Relaxed structures from a DFT study of the intrinsic stacking fault on (111) in a random diamond-cubic Si0.5Ge0.5 alloy

They can include metastable forms and reference structures, such as a clean host or a free molecule. Learned potentials proposed many of the starting structures, and made any amorphous part.

The alloy (72 Ge and 72 Si atoms), relaxed in r2SCAN:
144
Lattice="11.7793 -6.8008 0 0 13.6016 0 0 -2.2669 19.2731" pbc="T T T"
Si 3.922 4.525 0.348
Si 9.833 -5.667 0.431
Si 3.917 -2.254 0.437
Si 7.841 -2.272 0.395
Ge 9.86 1.134 0.405
Si 1.924 1.166 0.397
Ge 5.87 1.159 0.424
Si 0.05 4.536 0.394
Ge 7.839 4.501 0.354
Ge 11.766 4.56 0.415
Ge 1.987 7.901 0.364
Ge 5.864 7.926 0.391
Si 9.813 -5.632 2.797
Si 3.912 -2.258 2.804
Ge 7.808 -2.272 2.795
Ge 1.947 1.123 2.805
Si 5.863 1.102 2.825
Si 9.831 1.134 2.803
Si 0.012 4.507 2.754
Ge 3.934 4.494 2.762
Ge 7.867 4.529 2.787
Ge 1.992 7.953 2.809
Ge 5.892 7.976 2.838
Si 0.034 11.352 2.819
Si 7.881 -4.534 3.628
Si 11.752 -4.515 3.559
Si 1.972 -1.163 3.606
Si 5.84 -1.135 3.598
Ge 9.843 -1.137 3.555
Si 3.939 2.233 3.572
Ge 7.848 2.224 3.594
Ge 11.762 2.295 3.639
Ge 1.945 5.64 3.609
Ge 5.89 5.667 3.644
Ge 9.855 5.696 3.591
Si 3.929 9.119 3.609
Si 7.847 -4.535 6.005
Ge 11.737 -4.517 5.962
Si 1.966 -1.181 5.978
Si 5.878 -1.171 5.959
Ge 9.854 -1.154 6.003
Ge 3.929 2.261 5.966
Ge 7.887 2.275 6.033
Ge 9.784 5.645 6.035
Si 1.948 5.693 6.002
Si 5.907 5.689 6.04
Ge 3.922 9.107 6.009
Si 0.014 9.074 6.055
Si 5.912 -3.385 6.768
Si 9.78 -3.417 6.794
Ge 0.029 -0.016 6.778
Ge 3.925 -0.049 6.811
Ge 7.822 -0.035 6.78
Ge 1.949 3.437 6.789
Ge 5.891 3.431 6.847
Si 9.853 3.379 6.842
Si 0.03 6.819 6.784
Ge 3.921 6.787 6.813
Si 7.83 6.826 6.816
Si 1.948 10.213 6.83
Ge 5.874 -3.36 9.179
Ge 9.806 -3.366 9.195
Ge 0.045 0.011 9.216
Si 3.924 -0.001 9.227
Ge 7.79 -0.003 9.218
Ge 1.986 3.402 9.235
Si 5.85 3.385 9.247
Si 9.817 3.401 9.196
Ge 0.026 6.782 9.181
Si 3.933 6.757 9.215
Si 7.845 6.79 9.177
Si 2.005 10.217 9.2
Ge 9.792 -5.679 10.015
Si 7.834 -2.254 10.007
Si 3.906 -2.232 10.024
Si 2.009 1.129 10.003
Si 5.837 1.148 10.019
Ge 9.807 1.141 9.994
Si 0.014 4.529 10.004
Ge 7.837 4.52 10.002
Ge 2.016 7.946 10.028
Ge 5.881 7.915 9.971
Ge 0.016 11.296 10.018
Si 3.951 4.545 10.051
Si 9.807 -5.684 12.428
Si 3.899 -2.233 12.419
Ge 7.842 -2.241 12.412
Ge 2.008 1.15 12.414
Ge 0.056 4.543 12.42
Si 3.945 4.545 12.445
Si 7.821 4.52 12.428
Si 11.777 4.522 12.431
Ge 5.837 7.917 12.431
Ge 5.883 1.147 12.452
Ge 9.829 1.105 12.455
Si 1.977 7.914 12.454
Ge 11.776 -6.81 13.212
Ge 9.828 -3.422 13.223
Si 2.025 3.412 13.224
Ge 9.803 3.426 13.228
Si 0.043 6.809 13.226
Ge 7.852 6.782 13.226
Ge 1.956 10.195 13.25
Ge 5.843 -3.378 13.253
Si 3.927 -0.02 13.259
Si 7.852 0.005 13.265
Si 5.884 3.436 13.255
Si 3.891 6.772 13.262
Si 3.907 -0.005 15.641
Si 7.826 -0.032 15.646
Ge 2.029 3.384 15.649
Si 5.886 3.429 15.649
Ge 0.047 6.821 15.644
Si 5.887 -3.406 15.67
Ge 9.784 -3.379 15.676
Ge 0.041 0.009 15.674
Ge 9.777 3.418 15.683
Si 3.93 6.803 15.655
Ge 7.803 6.792 15.683
Si 1.973 10.174 15.67
Si 7.803 -2.258 16.445
Ge 5.871 1.138 16.443
Si 2.013 7.949 16.44
Si 5.843 7.962 16.438
Ge 9.807 -5.675 16.495
Ge 3.921 -2.27 16.452
Si 2.011 1.121 16.481
Ge 9.787 1.101 16.475
Ge 0.028 4.525 16.492
Si 7.809 4.531 16.459
Si 3.971 4.561 16.464
Ge 0.025 11.311 16.517
Si 3.939 4.49 18.83
Ge 1.99 7.95 18.842
Ge 5.867 7.97 18.846
Ge 9.832 -5.662 18.932
Ge 3.872 -2.267 18.899
Ge 7.849 -2.281 18.852
Si 1.975 1.132 18.856
Si 5.852 1.14 18.851
Si 9.824 1.124 18.87
Si 0.023 4.496 18.887
Ge 7.881 4.549 18.851
Si 11.774 4.575 18.918

The alloy (72 Ge and 72 Si atoms), relaxed in r2SCAN:
144
Lattice="11.7793 -6.8008 0 0 13.6016 0 1.9632 1.1335 19.2746" pbc="T T T"
Si 7.841 -2.272 0.392
Ge 9.858 1.131 0.409
Si 1.923 1.163 0.394
Ge 5.867 1.154 0.427
Si 0.048 4.534 0.397
Si 3.921 4.525 0.351
Ge 7.839 4.498 0.355
Ge 11.765 4.56 0.414
Ge 1.986 7.897 0.367
Ge 5.863 7.922 0.385
Si 9.833 7.934 0.424
Si 3.915 11.348 0.432
Ge 7.808 -2.274 2.793
Si 11.791 -2.295 2.758
Ge 1.948 1.121 2.804
Si 5.862 1.1 2.827
Si 9.83 1.133 2.806
Ge 3.933 4.494 2.765
Ge 7.866 4.528 2.788
Si 11.812 4.552 2.818
Ge 1.992 7.952 2.811
Ge 5.891 7.974 2.832
Si 9.813 7.971 2.79
Si 3.911 11.345 2.8
Si 11.753 -4.516 3.56
Si 5.841 -1.136 3.598
Ge 9.843 -1.137 3.558
Si 3.941 2.234 3.576
Ge 7.849 2.224 3.595
Ge 11.762 2.297 3.638
Ge 1.946 5.642 3.615
Ge 5.89 5.669 3.642
Ge 9.855 5.7 3.585
Si 3.93 9.121 3.604
Si 7.88 9.066 3.621
Si 1.971 12.44 3.606
Ge 11.738 -4.518 5.964
Si 5.88 -1.171 5.96
Ge 9.856 -1.154 6.006
Ge 3.933 2.263 5.972
Ge 7.89 2.276 6.034
Si 1.951 5.697 6.008
Si 5.909 5.694 6.037
Ge 9.784 5.651 6.027
Ge 3.922 9.112 6.004
Si 7.848 9.065 5.998
Si 1.965 12.423 5.978
Si 11.793 2.278 6.053
Si 9.778 -3.42 6.791
Ge 3.925 -0.052 6.813
Ge 7.824 -0.036 6.784
Si 11.81 0.023 6.786
Ge 1.949 3.438 6.79
Ge 5.899 3.438 6.847
Si 9.852 3.388 6.836
Ge 3.926 6.793 6.815
Si 7.83 6.825 6.814
Ge 11.805 6.781 6.782
Si 1.947 10.216 6.826
Si 5.914 10.214 6.761
Ge 9.797 -3.374 9.193
Si 3.923 -0.008 9.23
Ge 7.789 -0.004 9.225
Ge 11.804 -0.013 9.183
Ge 1.983 3.4 9.236
Si 5.861 3.393 9.246
Si 9.816 3.413 9.188
Si 3.944 6.764 9.217
Si 7.846 6.787 9.176
Ge 11.816 6.802 9.223
Si 2.005 10.219 9.196
Ge 5.878 10.234 9.169
Si 7.826 -2.261 10.009
Si 11.781 -2.272 9.988
Si 2.002 1.122 9.995
Si 5.833 1.155 10.004
Ge 9.804 1.16 9.98
Si 3.954 4.548 10.033
Ge 7.847 4.528 10.032
Ge 11.795 4.486 10.036
Ge 5.897 7.916 9.99
Ge 9.784 7.916 10.024
Ge 2.021 7.951 10.024
Si 3.914 11.355 10.02
Ge 7.796 -2.289 12.417
Ge 11.78 -2.265 12.395
Ge 1.965 1.118 12.4
Ge 5.87 1.187 12.426
Ge 9.823 1.192 12.433
Si 3.976 4.576 12.416
Si 9.77 7.885 12.44
Si 2.019 7.956 12.449
Si 3.915 11.291 12.414
Si 11.782 4.48 12.461
Si 7.865 4.551 12.477
Ge 5.896 7.924 12.461
Ge 9.797 -3.448 13.226
Ge 11.821 0.038 13.221
Ge 2.023 3.422 13.216
Si 5.896 3.461 13.249
Si 3.924 6.793 13.23
Ge 11.746 6.765 13.212
Si 1.973 10.192 13.216
Ge 3.923 -0.051 13.261
Ge 7.852 0.013 13.261
Si 9.812 3.44 13.267
Si 7.86 6.784 13.272
Si 5.84 10.194 13.259
Si 5.87 3.413 15.636
Ge 2.008 10.221 15.641
Ge 9.764 -3.411 15.682
Si 3.935 -0.038 15.675
Si 7.856 -0.007 15.675
Ge 11.751 0.029 15.674
Ge 2.013 3.412 15.676
Si 9.79 3.375 15.651
Ge 3.981 6.78 15.655
Si 7.851 6.821 15.66
Ge 11.74 6.808 15.671
Si 5.89 10.209 15.652
Si 7.805 -2.239 16.44
Ge 5.884 1.137 16.436
Si 9.769 1.146 16.446
Si 3.973 11.345 16.447
Ge 11.772 -2.272 16.483
Ge 1.986 1.108 16.507
Si 3.974 4.524 16.495
Ge 7.834 4.535 16.459
Ge 11.752 4.499 16.483
Ge 1.989 7.929 16.503
Si 9.775 7.928 16.457
Si 5.93 7.961 16.455
Ge 7.829 -2.233 18.847
Si 5.9 7.89 18.825
Ge 9.846 7.946 18.849
Ge 3.951 11.346 18.847
Ge 11.795 -2.261 18.924
Ge 5.834 1.135 18.888
Ge 9.812 1.121 18.853
Si 1.957 1.173 18.912
Si 3.938 4.532 18.866
Si 7.814 4.537 18.862
Si 11.788 4.522 18.877
Si 1.985 7.897 18.895

The alloy (72 Ge and 72 Si atoms), relaxed in r2SCAN:
144
Lattice="11.7793 -6.8008 0 0 13.6016 0 -1.9632 1.1335 19.2739" pbc="T T T"
Si 3.925 4.524 0.348
Si 9.833 -5.668 0.426
Si 3.917 -2.254 0.436
Si 7.843 -2.271 0.397
Ge 9.86 1.13 0.408
Si 1.927 1.163 0.393
Ge 5.869 1.155 0.427
Si 0.05 4.533 0.391
Ge 7.84 4.501 0.356
Ge 1.988 7.899 0.364
Ge 5.868 7.922 0.391
Ge -0.012 11.358 0.415
Si 9.813 -5.631 2.792
Si 3.912 -2.257 2.804
Ge 7.809 -2.272 2.797
Ge 1.95 1.121 2.802
Si 5.862 1.1 2.827
Si 9.829 1.132 2.804
Si 0.012 4.505 2.752
Ge 3.935 4.494 2.763
Ge 7.867 4.531 2.789
Ge 1.993 7.952 2.808
Ge 5.894 7.975 2.837
Si 0.034 11.351 2.819
Si 7.881 -4.534 3.627
Si 5.839 -1.134 3.602
Ge 9.844 -1.137 3.557
Si 3.939 2.235 3.574
Ge 7.847 2.226 3.595
Si -0.026 2.285 3.557
Ge 1.945 5.641 3.608
Ge 5.889 5.67 3.645
Ge 9.855 5.699 3.588
Ge -0.018 9.096 3.636
Si 3.929 9.119 3.606
Si 1.971 12.439 3.605
Si 5.877 -1.168 5.965
Ge 9.856 -1.153 6.004
Ge -0.042 2.283 5.961
Ge 3.928 2.264 5.968
Ge 7.886 2.279 6.036
Si 1.946 5.694 6.001
Si 5.905 5.696 6.04
Ge 9.784 5.65 6.032
Si 0.011 9.076 6.049
Ge 3.919 9.108 6.007
Si 7.847 9.067 6.005
Si 1.963 12.422 5.976
Si 5.91 -3.386 6.766
Si 9.782 -3.418 6.791
Ge 0.029 -0.018 6.782
Ge 3.919 -0.048 6.813
Ge 7.826 -0.034 6.783
Ge 1.949 3.438 6.791
Ge 5.891 3.44 6.846
Si 9.854 3.385 6.837
Si 0.032 6.822 6.782
Ge 3.917 6.787 6.817
Si 7.83 6.825 6.818
Si 1.943 10.213 6.822
Ge 5.872 -3.366 9.175
Ge 9.81 -3.37 9.191
Ge 0.044 0.006 9.223
Si 3.913 -0.001 9.23
Ge 7.796 -0.003 9.223
Ge 1.984 3.402 9.238
Si 5.849 3.394 9.245
Si 9.823 3.407 9.19
Ge 0.031 6.786 9.178
Si 3.93 6.755 9.22
Si 7.848 6.784 9.181
Si 1.998 10.215 9.19
Si 7.836 -2.263 9.998
Si 3.897 -2.24 10.011
Si 1.999 1.132 10.018
Si 5.832 1.153 9.988
Ge 9.818 1.152 9.988
Si 0.013 4.535 9.999
Ge 7.845 4.514 10.015
Ge 5.883 7.907 9.968
Ge 9.793 7.92 10.019
Ge 2.016 7.953 10.037
Ge 0.02 11.293 10.034
Si 3.946 4.545 10.063
Ge 7.843 -2.278 12.401
Ge 1.959 1.165 12.432
Ge 5.873 1.181 12.403
Ge 9.876 1.164 12.447
Si 7.863 4.5 12.449
Ge 0.048 4.562 12.411
Ge 5.845 7.897 12.426
Si 9.809 7.909 12.431
Si 3.86 11.318 12.4
Si 3.938 4.553 12.461
Si 1.981 7.944 12.469
Si 0.005 11.293 12.458
Ge 9.84 -3.431 13.229
Ge 7.864 0.023 13.223
Si 9.826 3.428 13.23
Si 0.054 6.822 13.234
Ge 7.862 6.772 13.228
Ge 5.825 10.207 13.216
Ge -0.026 13.571 13.247
Ge 3.922 -0.033 13.258
Si 2.002 3.429 13.251
Si 5.891 3.442 13.251
Si 3.89 6.786 13.265
Si 1.953 10.186 13.254
Si 1.95 3.407 15.635
Si 5.865 3.373 15.639
Ge 9.857 3.426 15.649
Ge 9.86 -3.394 15.685
Si 3.932 -0.016 15.673
Ge 7.818 0.027 15.674
Ge 0.065 6.786 15.657
Si 3.919 6.819 15.654
Ge 7.817 6.808 15.682
Si 1.974 10.208 15.652
Ge 5.829 10.197 15.676
Si 0.006 13.571 15.667
Ge 1.961 1.132 16.433
Si 5.84 1.146 16.444
Si 5.845 7.93 16.445
Si 0.051 11.349 16.439
Ge 7.839 -2.273 16.484
Si 3.879 -2.24 16.454
Ge 9.841 1.128 16.494
Si 0.051 4.523 16.485
Ge 3.912 4.534 16.455
Ge 7.821 4.499 16.488
Ge 9.84 7.907 16.52
Si 2.009 7.964 16.464
Si 1.978 7.892 18.83
Ge 5.919 7.948 18.841
Ge 0.028 11.348 18.841
Si 9.811 -5.629 18.921
Ge 7.867 -2.262 18.925
Ge 3.903 -2.233 18.857
Ge 1.911 1.133 18.887
Ge 5.885 1.121 18.852
Si 9.839 1.095 18.888
Si 0.014 4.531 18.859
Si 3.891 4.537 18.86
Si 7.86 4.522 18.88

The alloy (72 Ge and 72 Si atoms), relaxed in r2SCAN:
144
Lattice="11.7793 -6.8008 0 0 13.6016 0 1.9632 1.1335 19.2735" pbc="T T T"
Si 7.847 -2.27 0.397
Ge 9.864 1.137 0.41
Si 1.925 1.162 0.391
Ge 5.867 1.153 0.436
Si 0.047 4.537 0.398
Si 3.912 4.518 0.365
Ge 7.841 4.5 0.366
Ge 11.771 4.568 0.427
Ge 1.979 7.896 0.381
Ge 5.857 7.916 0.386
Si 9.842 7.939 0.428
Si 3.912 11.346 0.437
Ge 7.81 -2.272 2.798
Si 11.789 -2.294 2.759
Ge 1.949 1.12 2.802
Si 5.86 1.097 2.836
Si 9.831 1.134 2.807
Ge 3.928 4.489 2.777
Ge 7.866 4.529 2.798
Si 11.816 4.557 2.829
Ge 1.988 7.951 2.823
Ge 5.888 7.971 2.834
Si 9.818 7.973 2.793
Si 3.91 11.344 2.805
Si 11.756 -4.516 3.562
Si 5.84 -1.14 3.605
Ge 9.843 -1.135 3.563
Si 3.937 2.229 3.583
Ge 7.847 2.222 3.6
Ge 11.759 2.3 3.644
Ge 1.94 5.639 3.622
Ge 5.885 5.667 3.648
Ge 9.854 5.702 3.593
Si 3.928 9.118 3.609
Si 7.88 9.065 3.622
Si 1.973 12.441 3.614
Ge 11.741 -4.518 5.965
Si 5.88 -1.174 5.967
Ge 9.854 -1.151 6.01
Ge 3.928 2.258 5.978
Ge 7.888 2.275 6.04
Si 1.945 5.693 6.014
Si 5.904 5.692 6.044
Ge 9.785 5.653 6.037
Ge 3.921 9.107 6.009
Si 7.848 9.065 6
Si 1.967 12.423 5.984
Si 11.79 2.278 6.058
Si 9.782 -3.419 6.789
Ge 3.927 -0.054 6.823
Ge 7.823 -0.036 6.792
Si 11.809 0.025 6.791
Ge 1.949 3.436 6.8
Ge 5.893 3.435 6.848
Si 9.852 3.39 6.842
Ge 3.919 6.789 6.823
Si 7.828 6.826 6.819
Ge 11.811 6.785 6.79
Si 1.947 10.214 6.827
Si 5.915 10.211 6.769
Ge 9.808 -3.37 9.189
Si 3.927 -0.011 9.241
Ge 7.792 -0.001 9.233
Ge 11.805 -0.007 9.189
Ge 1.985 3.4 9.247
Si 5.854 3.389 9.246
Si 9.817 3.416 9.195
Si 3.933 6.758 9.226
Si 7.844 6.787 9.182
Ge 11.826 6.808 9.233
Si 2.004 10.216 9.195
Ge 5.878 10.229 9.178
Si 7.836 -2.264 9.997
Si 11.787 -2.264 9.993
Si 2.013 1.124 10.011
Si 5.835 1.154 10.013
Ge 9.806 1.163 9.985
Si 3.952 4.541 10.047
Ge 7.836 4.522 10.02
Ge 11.8 4.492 10.03
Ge 5.885 7.907 9.985
Ge 9.789 7.922 10.011
Ge 2.017 7.954 10.036
Si 3.91 11.348 10.02
Ge 7.845 -2.277 12.38
Ge 11.82 -2.231 12.384
Ge 2.015 1.133 12.404
Ge 5.874 1.184 12.421
Ge 9.817 1.206 12.425
Si 3.936 4.547 12.419
Si 7.816 4.534 12.44
Si 11.792 4.495 12.434
Si 1.978 7.948 12.449
Ge 5.849 7.893 12.435
Si 9.812 7.909 12.402
Si 3.917 11.278 12.392
Ge 11.768 -4.547 13.18
Ge 5.844 -1.147 13.221
Ge 9.816 -1.104 13.209
Si 3.921 2.327 13.248
Si 7.845 2.313 13.24
Si 11.817 2.274 13.213
Si 5.873 5.629 13.245
Ge 9.815 5.643 13.196
Si 2.014 5.696 13.187
Ge 7.863 9.032 13.224
Si 3.907 9.067 13.245
Ge 1.979 12.425 13.236
Ge 11.761 -4.559 15.636
Si 5.869 -1.159 15.638
Si 3.939 2.302 15.63
Si 7.855 2.264 15.623
Ge 11.766 2.255 15.629
Ge 2.01 5.649 15.609
Si 5.854 5.669 15.635
Si 3.958 9.088 15.638
Ge 9.761 -1.111 15.661
Ge 9.813 5.694 15.66
Ge 7.832 9.067 15.685
Si 2.024 12.451 15.658
Si 7.795 -2.249 16.441
Ge 5.887 1.121 16.41
Si 9.779 1.161 16.434
Si 5.857 7.906 16.443
Si 3.951 11.325 16.423
Ge 11.775 -2.258 16.454
Ge 2.005 1.125 16.469
Si 3.957 4.516 16.461
Ge 7.81 4.521 16.46
Ge 11.828 4.555 16.476
Ge 2.005 7.943 16.467
Si 9.807 7.949 16.456
Si 5.884 7.877 18.832
Ge 3.948 11.342 18.844
Ge 11.799 -2.258 18.916
Ge 7.829 -2.231 18.858
Ge 5.837 1.131 18.882
Ge 9.814 1.127 18.855
Si 1.962 1.176 18.899
Si 3.93 4.53 18.857
Si 7.809 4.537 18.876
Si 11.798 4.533 18.885
Si 1.984 7.895 18.883
Ge 9.854 7.951 18.86

The alloy (72 Ge and 72 Si atoms), relaxed in r2SCAN:
144
Lattice="11.7793 -6.8008 0 0 13.6016 0 -1.9632 1.1335 19.2739" pbc="T T T"
Si 9.826 -5.664 0.427
Si 3.924 -2.26 0.44
Si 7.843 -2.272 0.405
Ge 9.855 1.138 0.415
Si 1.928 1.164 0.392
Ge 5.877 1.15 0.432
Si 0.04 4.542 0.395
Si 3.922 4.52 0.36
Ge 7.84 4.503 0.367
Ge 1.982 7.898 0.372
Ge 5.867 7.917 0.394
Ge -0.016 11.364 0.423
Si 9.81 -5.628 2.793
Si 3.917 -2.261 2.807
Ge 7.809 -2.271 2.804
Ge 1.952 1.121 2.802
Si 5.867 1.096 2.832
Si 9.827 1.135 2.811
Si 0.006 4.509 2.756
Ge 3.934 4.49 2.773
Ge 7.869 4.532 2.799
Ge 1.989 7.95 2.816
Ge 5.895 7.972 2.84
Si 0.034 11.354 2.826
Si 7.881 -4.534 3.631
Si 5.843 -1.137 3.61
Ge 9.843 -1.134 3.565
Si 3.943 2.229 3.578
Ge 7.848 2.226 3.603
Si -0.025 2.286 3.555
Ge 1.943 5.638 3.616
Ge 9.857 5.703 3.595
Ge -0.018 9.098 3.642
Si 3.931 9.115 3.608
Si 1.976 12.438 3.606
Ge 5.89 5.668 3.652
Si 5.881 -1.172 5.971
Ge 9.855 -1.151 6.011
Ge -0.04 2.283 5.96
Ge 3.931 2.259 5.974
Ge 7.886 2.277 6.042
Si 1.945 5.693 6.01
Si 5.906 5.693 6.047
Ge 9.786 5.653 6.039
Ge 3.923 9.105 6.01
Si 7.848 9.066 6.007
Si 1.968 12.422 5.978
Si 0.011 9.077 6.056
Si 5.913 -3.389 6.771
Si 9.781 -3.418 6.792
Ge 3.924 -0.053 6.822
Ge 0.032 -0.015 6.785
Ge 7.824 -0.034 6.793
Ge 1.949 3.435 6.794
Si 9.85 3.388 6.842
Si 0.028 6.826 6.791
Ge 3.917 6.787 6.823
Si 7.829 6.826 6.824
Si 1.947 10.214 6.823
Ge 5.891 3.436 6.852
Ge 5.877 -3.371 9.18
Ge 9.804 -3.369 9.193
Ge 0.047 0.006 9.227
Si 3.922 -0.01 9.241
Ge 7.793 0 9.234
Ge 1.984 3.399 9.243
Si 9.814 3.413 9.194
Ge 0.022 6.794 9.189
Si 3.929 6.756 9.226
Si 7.843 6.787 9.187
Si 2.003 10.215 9.19
Si 5.849 3.392 9.251
Si 3.909 -2.252 10.018
Si 7.834 -2.26 10.004
Si 2.009 1.126 10.014
Si 5.834 1.153 10.006
Ge 9.806 1.163 9.997
Si 0.009 4.536 9.986
Ge 7.836 4.52 10.022
Ge 5.881 7.907 9.983
Ge 9.794 7.92 10.011
Ge 2.014 7.954 10.031
Ge 0.019 11.29 10.02
Si 3.946 4.542 10.058
Ge 7.845 -2.271 12.389
Ge 2.009 1.135 12.409
Ge 5.875 1.18 12.41
Ge 9.82 1.205 12.442
Si 3.932 4.549 12.436
Si 7.819 4.531 12.441
Ge 0.043 4.57 12.372
Si 1.974 7.948 12.444
Ge 5.844 7.894 12.43
Si 9.818 7.909 12.403
Si 0.01 11.292 12.42
Si 3.916 11.279 12.389
Ge 5.839 -1.143 13.228
Ge 9.826 -1.11 13.213
Ge -0.015 2.264 13.194
Si 3.927 2.318 13.244
Si 7.84 2.309 13.244
Si 5.879 5.63 13.243
Ge 9.82 5.642 13.193
Si 2.001 5.701 13.195
Ge 7.865 9.029 13.204
Si 0.042 9.079 13.221
Si 3.9 9.068 13.242
Ge 1.972 12.421 13.219
Si 5.833 -1.118 15.65
Si 3.962 2.256 15.622
Si 7.81 2.251 15.627
Ge 1.954 5.691 15.622
Si 5.882 5.683 15.629
Ge 0.044 9.09 15.644
Si 3.924 9.081 15.638
Si 1.987 12.433 15.639
Ge 9.826 -1.147 15.664
Ge 0.01 2.296 15.655
Ge 9.854 5.645 15.657
Ge 7.809 9.047 15.651
Ge 2.008 1.105 16.428
Si 5.88 1.122 16.408
Si 5.843 7.918 16.409
Si 3.919 11.329 16.424
Si 0.059 11.354 16.44
Ge 9.808 -5.661 16.514
Ge 7.794 -2.25 16.458
Ge 9.794 1.163 16.469
Si 0.013 4.55 16.485
Ge 3.946 4.513 16.454
Ge 7.827 4.515 16.46
Si 2.005 7.952 16.457
Ge 3.913 -2.24 18.849
Ge 5.893 1.115 18.841
Si 1.973 7.886 18.839
Ge 5.918 7.944 18.829
Si 9.805 -5.622 18.928
Ge 7.861 -2.259 18.919
Ge 1.92 1.127 18.893
Si 9.828 1.105 18.885
Si 0.005 4.538 18.871
Si 3.893 4.534 18.871
Si 7.858 4.529 18.875
Ge 0.028 11.351 18.853

The alloy (72 Ge and 72 Si atoms), relaxed in r2SCAN:
144
Lattice="11.7793 -6.8008 0 0 13.6016 0 0 -2.2669 19.2737" pbc="T T T"
Si 9.833 -5.667 0.431
Si 3.919 -2.263 0.44
Si 7.839 -2.279 0.4
Ge 9.861 1.143 0.406
Si 1.926 1.165 0.398
Ge 5.866 1.157 0.436
Si 0.049 4.535 0.4
Si 3.92 4.518 0.361
Ge 7.837 4.506 0.366
Ge 11.768 4.568 0.42
Ge 1.986 7.899 0.373
Ge 5.864 7.916 0.392
Si 9.812 -5.63 2.796
Si 3.914 -2.261 2.807
Ge 7.806 -2.275 2.8
Ge 1.949 1.122 2.806
Si 5.861 1.101 2.835
Si 9.83 1.139 2.804
Si 0.01 4.507 2.76
Ge 3.931 4.49 2.774
Ge 7.866 4.533 2.797
Ge 1.992 7.953 2.817
Ge 5.893 7.972 2.839
Si 0.036 11.357 2.823
Si 7.88 -4.535 3.63
Si 11.753 -4.514 3.561
Si 1.975 -1.161 3.609
Si 5.841 -1.135 3.606
Ge 9.841 -1.133 3.556
Si 3.938 2.232 3.584
Ge 7.848 2.227 3.599
Ge 11.762 2.3 3.642
Ge 1.943 5.642 3.618
Ge 9.856 5.702 3.594
Si 3.931 9.118 3.612
Ge 5.887 5.669 3.651
Si 7.848 -4.535 6.006
Ge 11.739 -4.517 5.964
Si 1.967 -1.179 5.981
Si 5.88 -1.172 5.968
Ge 9.853 -1.15 6.006
Ge 3.928 2.26 5.978
Ge 7.887 2.277 6.039
Si 1.945 5.695 6.012
Si 5.905 5.693 6.046
Ge 9.786 5.652 6.036
Ge 3.923 9.106 6.012
Si 0.012 9.078 6.057
Si 5.913 -3.389 6.771
Si 9.782 -3.418 6.791
Ge 3.926 -0.055 6.821
Ge 0.031 -0.017 6.787
Ge 7.823 -0.034 6.793
Ge 1.947 3.436 6.798
Ge 5.892 3.434 6.85
Si 9.852 3.387 6.842
Si 0.027 6.823 6.79
Ge 3.919 6.786 6.823
Si 7.83 6.825 6.82
Si 1.948 10.213 6.826
Ge 5.876 -3.373 9.182
Ge 9.808 -3.37 9.192
Ge 0.046 0.006 9.228
Si 3.926 -0.012 9.239
Ge 7.792 -0.001 9.234
Ge 1.984 3.4 9.246
Si 5.85 3.387 9.248
Si 9.816 3.411 9.195
Ge 0.021 6.79 9.189
Si 3.931 6.754 9.225
Si 7.846 6.784 9.181
Si 2.005 10.214 9.194
Ge 9.792 -5.68 10.012
Si 7.836 -2.262 9.997
Si 3.908 -2.25 10.025
Si 2.011 1.124 10.005
Si 5.834 1.153 10.015
Ge 9.805 1.161 9.996
Si 0.009 4.535 9.998
Ge 7.835 4.52 10.014
Ge 5.885 7.903 9.979
Ge 2.013 7.951 10.027
Ge 0.021 11.292 10.023
Si 3.95 4.539 10.055
Si 9.816 -5.692 12.405
Si 3.914 -2.316 12.4
Ge 7.845 -2.273 12.38
Ge 2.014 1.134 12.396
Ge 5.873 1.183 12.425
Ge 9.818 1.205 12.441
Si 3.935 4.546 12.43
Si 7.816 4.531 12.429
Ge 0.045 4.568 12.391
Si 1.974 7.945 12.438
Ge 5.849 7.89 12.426
Si 0.013 11.297 12.424
Ge 7.861 -4.569 13.21
Ge 11.773 -4.549 13.19
Ge 1.969 -1.169 13.237
Ge 5.848 -1.145 13.233
Ge 9.819 -1.109 13.216
Si 7.841 2.316 13.246
Si 5.878 5.627 13.246
Ge 9.815 5.639 13.18
Si 2.013 5.699 13.199
Si 0.043 9.081 13.212
Si 3.903 9.065 13.222
Si 3.917 2.321 13.252
Ge 0.035 2.235 15.649
Si 3.91 2.285 15.637
Si 7.831 2.308 15.631
Ge 9.787 5.642 15.638
Ge 2.017 5.682 15.628
Si 5.878 5.653 15.64
Si 3.93 9.049 15.606
Ge 0.051 9.067 15.63
Ge 7.798 -4.525 15.662
Si 1.986 -1.103 15.66
Si 5.889 -1.141 15.653
Ge 9.775 -1.147 15.667
Ge 3.929 -2.286 16.435
Ge 5.878 1.136 16.436
Si 3.962 4.509 16.449
Si 7.815 4.532 16.42
Si 2.018 7.949 16.425
Si 5.838 7.905 16.412
Ge 9.799 -5.67 16.475
Si 7.8 -2.259 16.451
Si 2.011 1.124 16.461
Ge 9.794 1.172 16.461
Ge 0.018 4.533 16.482
Ge 0.034 11.366 16.493
Si 3.934 4.48 18.835
Ge 7.884 4.549 18.836
Ge 1.99 7.948 18.842
Ge 5.865 7.958 18.839
Si 11.774 -9.02 18.915
Ge 9.832 -5.662 18.93
Ge 3.874 -2.276 18.899
Ge 7.847 -2.282 18.868
Si 1.974 1.131 18.858
Si 5.853 1.139 18.86
Si 9.824 1.142 18.874
Si 0.022 4.497 18.893
